Relaxed surfaces of Li2Al2TiSi3O12 (P21)

Miller indices refer to the conventional cell with roughly a = 5.2 Å, b = 9.0 Å, c = 9.6 Å, beta = 109.8°. A slab's termination, or an adsorbate's site, needn't be the most stable one. Unless it was free, the lattice is the bulk crystal's, which may come from another functional.

A (120) slab (16 Al, 16 Li, 96 O, 24 Si and 8 Ti atoms), relaxed in r2SCAN with the first 74 atoms held:
160
Lattice="9.7638 0 0 -3.368 13.2822 0 0 0 29.4872" pbc="T T F"
Al -0.598 11.732 11.881
O -0.071 5.634 12.215
O 1.563 7.516 12.2
Li 5.038 5.349 12.329
Al 7.114 7.785 12.325
O 7.98 2.737 12.37
O 2.78 12.262 12.475
Ti 1.943 1.166 12.632
Si 3.059 8.041 12.559
O 3.127 9.647 12.616
O -1.009 8.16 12.845
O 6.073 9.062 12.83
O 0.659 10.592 12.782
Si 6.327 10.629 12.843
O 5.034 2.576 12.972
Li 1.164 4.147 12.997
O -0.269 13.16 13.024
O 6.643 6.261 13.061
Si 2.223 10.896 13.124
O -1.853 10.975 13.127
Li 4.386 13.072 13.319
Al 0.257 6.9 13.536
O 0.7 0.786 13.869
O 2.352 2.641 13.871
O 5.377 11.418 13.883
Si 8.049 2.936 13.965
O 4.046 4.933 14.026
O 3.473 7.505 14.041
Al 3.993 3.192 14.199
Ti -0.599 9.526 14.205
O 1.513 5.726 14.4
O -0.219 3.341 14.456
O 7.034 4.093 14.532
Si 7.201 5.736 14.479
O 7.635 1.508 14.63
Li -1.505 12.513 14.575
Si 3.097 6.039 14.719
O 0.644 8.327 14.693
O -0.999 6.103 14.751
O 2.389 10.988 14.765
Al 1.086 2.065 15.188
O -1.755 9.249 15.522
O -0.121 11.13 15.507
Li 3.354 8.964 15.636
Al 5.43 11.4 15.632
O 6.296 6.352 15.678
O 4.464 2.595 15.782
Ti 0.259 4.78 15.939
Si 1.375 11.656 15.866
O 1.443 13.262 15.924
O 2.343 0.924 16.089
O 4.389 12.676 16.138
Si 8.011 0.962 16.151
O -2.693 11.775 16.152
O 1.415 3.493 16.332
O 3.35 6.191 16.28
Li -0.52 7.762 16.304
Si 3.907 1.229 16.431
O -0.169 1.307 16.434
O 4.959 9.876 16.368
Li 6.07 3.404 16.626
Al -1.427 10.514 16.843
O 7.061 1.751 17.191
O -0.984 4.4 17.176
O 0.668 6.256 17.179
Si 6.365 6.551 17.272
O 2.362 8.548 17.333
O 1.788 11.12 17.348
Al 2.309 6.807 17.506
Ti -2.283 13.14 17.512
O -0.171 9.341 17.708
O 7.861 6.956 17.764
O 5.35 7.708 17.84
Si 5.517 9.35 17.786
Si -1.245 8.839 7.23
O 0.347 8.714 7.427
O -1.916 10.222 7.741
O 7.711 7.651 7.962
O 5.789 3.613 8.304
O -0.332 12.217 8.372
Al 1.097 8.219 8.937
Si -1.611 11.331 8.887
Li 6.509 2.161 9.021
O 3.16 3.687 8.981
O -3.004 12.207 9.078
Si 4.666 4.306 9.157
O 4.625 5.944 9.197
O 4.381 8.651 9.155
Ti 1.174 11.406 9.265
Al -1.072 4.258 9.416
O 2.737 12.246 9.379
O 7.679 5.564 9.507
O 2.257 7.031 9.476
Si 7.935 7.135 9.496
O 0.605 4.511 9.614
Si 3.903 7.287 9.729
O 8.277 2.641 9.758
O 1.401 9.709 9.773
Li 3.006 0.51 9.867
O -0.231 7.425 9.86
Li 5.626 9.347 10.229
Al 2.054 3.451 10.311
O -1.115 10.696 10.315
O 7.023 7.89 10.571
Si 6.423 12.565 10.634
O 5.736 1.426 10.693
O 5.029 3.994 10.805
O 0.721 12.425 10.777
Ti 1.105 5.955 10.933
Al 2.398 13.003 10.95
O 8.678 0.429 11.048
O 3.173 2.091 11.079
Si 8.864 2.075 11.162
O -1.899 13.063 11.181
O 0.691 2.415 11.281
O 5.921 11.192 11.329
Si 4.76 2.518 11.417
O 4.016 7.326 11.433
Li 0.164 8.983 11.383
O 2.308 4.765 11.486
Li -0.209 2.762 17.859
O 5.931 5.086 17.862
O 4.065 1.423 18.036
Si 1.388 9.665 18.007
O 7.118 9.673 17.988
O -1.011 11.997 17.981
Al -0.685 5.753 18.515
O 1.568 1.508 18.797
O 6.313 12.921 18.851
Al 6.942 1.538 18.983
O 4.81 10.082 19.007
O 2.81 6.12 19.051
Li 3.508 11.45 19.097
Si 3.089 1.903 19.205
O 5.983 2.94 19.397
Si 6.255 4.515 19.422
Si 2.199 4.734 19.405
Ti -1.594 8.331 19.411
O 3.163 3.505 19.502
O 0.646 4.542 19.473
O 3.185 13.223 19.463
O 8.576 1.994 19.565
O 7.89 4.8 19.581
O -0.264 7.12 19.629
O 1.638 9.95 19.595
Li 6.504 10.992 19.571
Li 5.145 7.15 20.044
Al 0.261 1.011 20.075
O 6.884 7.704 20.364
O -1.232 9.88 20.422
O 5.5 5.382 20.505
Al 0.307 10.499 20.497
O 3.492 1.135 20.588
Ti -0.676 3.563 20.817
O -2.149 13.029 21.091
Si -0.604 13.107 21.105
O 0.578 2.332 21.26
Li 7.266 5.9 21.336
O 0.375 11.936 21.458
O 8.395 4.321 22.135

A (12-1) slab (16 Al, 16 Li, 96 O, 24 Si and 8 Ti atoms), relaxed in r2SCAN with the first 75 atoms held:
160
Lattice="9.4493 0 0 2.2012 13.5246 0 0 0 29.7151" pbc="T T F"
Li 8.212 11.327 11.82
O 2.696 13.342 11.761
Li 4.674 13.416 11.928
O 2.041 10.795 12.003
O 5.76 2.398 12.066
Si 10.798 9.347 12.112
Si 4.155 2.635 12.156
O 1.092 3.53 12.296
O 9.192 9.465 12.336
O 5.086 11.478 12.259
Al 6.645 0.676 12.413
O 6.254 5.225 12.37
Si 4.68 5.509 12.684
Si 11.373 12.266 12.679
O 3.928 4.06 12.935
O 9.799 12.612 12.923
O 3.487 1.444 13.045
O 7.08 8.368 13.076
O 7.872 1.796 13.245
Ti 7.239 3.452 13.163
O 1.518 6.021 13.415
O 2.016 8.609 13.402
Li 7.841 6.476 13.512
Al 0.866 4.431 13.747
O 7.466 11.02 13.767
Al 5.737 11.341 13.878
O 5.718 0.395 14.076
O 8.587 4.58 14.053
O 4.562 6.359 14.063
Al 8.308 9.329 14.088
O 2.676 12.192 14.148
Si 1.371 7.367 14.294
Si 4.132 0.709 14.385
O 9.235 7.713 14.567
O 5.512 12.89 14.597
O 6.464 3.515 14.78
Li 3.031 9.906 14.808
Ti 8.814 12.039 14.779
O 5.008 10.08 14.861
O 9.589 10.426 14.913
O 1.595 3.608 15.118
Li 7.111 1.593 15.176
Li 3.573 3.682 15.284
O 0.941 1.06 15.359
O 6.861 6.188 15.423
Si 5.255 6.425 15.513
Si 2.449 13.137 15.469
O 3.986 1.744 15.615
O 2.192 7.32 15.652
O 7.354 9.015 15.726
O 10.293 13.255 15.693
Al 7.745 4.466 15.77
Si 0.823 2.531 16.035
Si 5.781 9.3 16.041
O 8.699 2.878 16.279
O 5.029 7.85 16.291
O 4.588 5.234 16.402
O 8.181 12.158 16.432
Ti 8.34 7.242 16.52
O 8.973 5.587 16.601
O 2.618 9.812 16.772
O 3.116 12.399 16.758
Li 8.942 10.266 16.868
O 6.365 1.285 17.123
Al 1.967 8.222 17.103
Al 4.637 1.607 17.234
O 6.818 4.186 17.432
O 9.688 8.37 17.409
O 5.663 10.149 17.419
Al 9.408 13.119 17.444
O 1.575 2.458 17.504
Si 2.472 11.158 17.65
Si 5.232 4.499 17.742
O 10.335 11.503 17.924
O 4.412 3.156 17.953
O 4.4 12.18 7.368
O 9.537 4.657 7.587
Li 1.14 2.977 7.879
Li 3.063 10.911 7.876
O 2.84 2.488 8.11
Ti 7.516 4.317 8.1
O 7.754 2.688 8.277
O 1.775 9.722 8.397
O 10.51 7.135 8.584
O 6.89 11.935 8.707
Si 5.227 12.325 8.67
Si 9.776 5.72 8.776
O 5.177 1.33 9.065
Si 3.568 1.723 9.243
O 8.218 5.903 9.173
Si 10.404 8.675 9.191
O 6.281 4.526 9.435
O 8.769 9.014 9.43
Al 7.902 10.569 9.377
O 2.945 0.191 9.586
O 4.587 11.193 9.698
Li 6.458 2.619 9.808
O 9.066 11.717 9.935
Ti 8.114 13.303 9.868
O 0.466 2.316 10.096
O 1.035 4.965 10.081
O 6.348 7.233 10.472
O 7.438 0.799 10.676
O 3.504 2.546 10.697
Al 7.228 5.544 10.685
O 6.788 10.094 10.722
Al 9.122 1.01 10.82
O 1.527 8.414 10.781
Si 9.793 3.717 10.917
Al 4.757 7.594 10.879
Si 5.189 10.494 11
O 8.205 4.003 11.226
O 4.338 9.155 11.244
Ti 7.78 8.239 11.443
Li 1.805 6.302 11.454
O 3.871 6.29 11.512
O 7.505 13.229 11.505
O 8.506 6.655 11.632
O 8.559 0.69 18.138
Ti 7.714 2.247 18.114
O 7.511 7.25 18.074
O 3.814 0.391 18.214
Li 1.696 0.426 18.27
Li 8.226 5.337 18.462
O 2.582 7.319 18.511
O 2.004 4.783 18.713
Si 1.319 3.303 18.898
O 7.764 9.849 18.918
Si 6.168 10.075 18.948
O 9.146 3.518 19.04
O 5.272 5.533 18.994
Si 1.515 6.255 18.977
Si 6.81 12.797 18.982
O 8.371 12.807 19.05
O 3.24 11.12 19.055
Li 4.352 7.286 19.336
Al 8.555 8.159 19.394
O 9.56 6.526 19.547
O 5.923 11.62 19.51
O 7.016 2.201 19.754
O 5.319 9.032 19.819
O 1.246 0.203 20.129
O 1.942 2.621 20.171
O 9.756 9.203 20.229
Ti 9.224 10.919 20.23
Al 2.692 12.222 20.243
Al 6.282 5.925 20.458
Al 8.168 3.235 20.632
O 7.281 7.54 20.614
Li 7.833 0.52 20.778
O 10.576 12.16 20.832
O 7.401 4.72 20.868
O 5.014 6.904 21.214
Si 1.287 1.481 21.256
Si 5.903 8.283 21.253
O 9.141 2.003 21.374
O 8.065 11.204 21.419
O 2.086 1.141 22.511
O 5.971 9.237 22.457
Li 7.024 10.597 22.769
